Relaxed structures: LaOBr on ZrNBr

In the stack, the two sheets are strained by up to about 3% to share a cell.

The stack (Br54La22N32O22Zr32), relaxed in r2SCAN+rVV10:
162
Lattice="12.9668 0 0 3.9412 14.0382 0 0 0 29.7539" pbc="T T F"
Br 5.484 0.296 6.986
Br 8.971 1.172 6.986
Br 12.46 2.05 6.986
Br 2.98 2.926 6.986
Br 6.469 3.804 6.986
Br 9.956 4.68 6.986
Br 13.445 5.559 6.986
Br 3.966 6.435 6.986
Br 7.455 7.314 6.986
Br 10.942 8.19 6.986
Br 14.431 9.069 6.986
Br 4.951 9.946 6.986
Br 8.44 10.824 6.986
Br 11.927 11.7 6.986
Br 15.416 12.579 6.986
Br 5.936 13.455 6.986
Zr 0 0.001 8.971
Zr 3.488 0.878 8.971
Zr 6.976 1.756 8.972
Zr 10.464 2.632 8.971
Zr 0.985 3.51 8.972
Zr 4.473 4.387 8.971
Zr 7.961 5.265 8.971
Zr 11.448 6.142 8.97
Zr 1.97 7.02 8.97
Zr 5.458 7.897 8.969
Zr 8.946 8.774 8.97
Zr 12.434 9.651 8.97
Zr 2.956 10.529 8.97
Zr 6.443 11.407 8.97
Zr 9.932 12.285 8.97
Zr 13.419 13.162 8.97
N 10.965 0.594 9.415
N 1.488 1.471 9.415
N 4.975 2.347 9.416
N 8.463 3.225 9.415
N 11.95 4.102 9.415
N 2.472 4.98 9.414
N 5.959 5.857 9.414
N 9.447 6.735 9.413
N 12.935 7.611 9.412
N 3.457 8.49 9.412
N 6.945 9.367 9.412
N 10.433 10.245 9.413
N 13.92 11.123 9.413
N 4.442 12.001 9.414
N 7.93 12.878 9.414
N 11.419 13.755 9.414
N 3.493 0.871 11.148
N 6.981 1.748 11.149
N 10.469 2.623 11.148
N 0.99 3.5 11.147
N 4.477 4.378 11.146
N 7.965 5.257 11.143
N 11.453 6.135 11.142
N 1.974 7.013 11.141
N 5.463 7.889 11.141
N 8.952 8.765 11.142
N 12.44 9.641 11.142
N 2.962 10.519 11.142
N 6.449 11.398 11.142
N 9.937 12.278 11.142
N 13.425 13.156 11.144
N 3.946 14.033 11.146
Zr 10.971 0.585 11.59
Zr 1.491 1.462 11.591
Zr 4.98 2.34 11.591
Zr 8.467 3.219 11.59
Zr 11.955 4.097 11.588
Zr 2.476 4.974 11.587
Zr 5.964 5.851 11.587
Zr 9.452 6.727 11.587
Zr 12.941 7.604 11.587
Zr 3.462 8.482 11.586
Zr 6.95 9.359 11.585
Zr 10.438 10.236 11.585
Zr 13.927 11.113 11.585
Zr 4.448 11.991 11.586
Zr 7.936 12.868 11.587
Zr 11.423 13.745 11.588
Br 5.484 0.285 13.581
Br 8.973 1.165 13.588
Br 12.463 2.045 13.589
Br 2.984 2.924 13.586
Br 6.472 3.806 13.577
Br 9.958 4.685 13.567
Br 13.443 5.563 13.56
Br 3.96 6.436 13.561
Br 7.448 7.31 13.568
Br 10.94 8.185 13.574
Br 14.435 9.064 13.575
Br 4.962 9.941 13.568
Br 8.453 10.816 13.559
Br 11.936 11.689 13.555
Br 15.42 12.564 13.56
Br 5.937 13.442 13.57
Br 2.259 0.815 17.043
Br 6.152 2.084 17.038
Br 10.047 3.351 17.045
Br 8.775 7.187 17.043
Br 12.662 8.464 17.038
Br 3.577 9.74 17.043
Br 13.948 4.628 17.053
Br 4.882 5.907 17.052
Br 7.467 11.019 17.053
Br 11.367 12.301 17.059
Br 15.269 13.581 17.054
La 8.741 0.81 18.663
La 12.636 2.083 18.664
La 3.564 3.359 18.664
La 7.458 4.634 18.664
La 11.352 5.913 18.664
La 2.28 7.188 18.665
La 6.175 8.465 18.665
La 10.071 9.741 18.665
La 13.966 11.017 18.665
La 4.892 12.295 18.665
La 8.787 13.571 18.663
O 0.311 0.169 19.896
O 6.793 0.171 19.887
O 4.204 1.445 19.894
O 10.688 1.447 19.889
O 1.616 2.72 19.888
O 8.099 2.721 19.895
O 5.511 3.998 19.888
O 11.994 3.998 19.894
O 2.923 5.274 19.895
O 9.407 5.273 19.886
O 6.818 6.551 19.894
O 13.301 6.551 19.886
O 4.228 7.828 19.886
O 10.712 7.828 19.894
O 8.122 9.103 19.886
O 14.605 9.104 19.894
O 5.533 10.379 19.894
O 12.017 10.378 19.885
O 9.428 11.654 19.894
O 15.912 11.655 19.886
O 6.84 12.932 19.886
O 13.324 12.932 19.893
La 2.258 0.808 21.116
La 6.152 2.083 21.117
La 10.048 3.36 21.117
La 13.942 4.634 21.116
La 4.869 5.913 21.116
La 8.764 7.188 21.116
La 12.659 8.465 21.117
La 3.587 9.742 21.116
La 7.482 11.017 21.116
La 11.376 12.295 21.115
La 15.27 13.57 21.117
Br 8.74 0.808 22.742
Br 12.636 2.085 22.742
Br 3.564 3.36 22.742
Br 7.459 4.638 22.741
Br 11.353 5.913 22.742
Br 2.28 7.188 22.741
Br 6.176 8.466 22.741
Br 10.07 9.741 22.741
Br 13.966 11.018 22.741
Br 4.893 12.294 22.742
Br 8.786 13.57 22.742
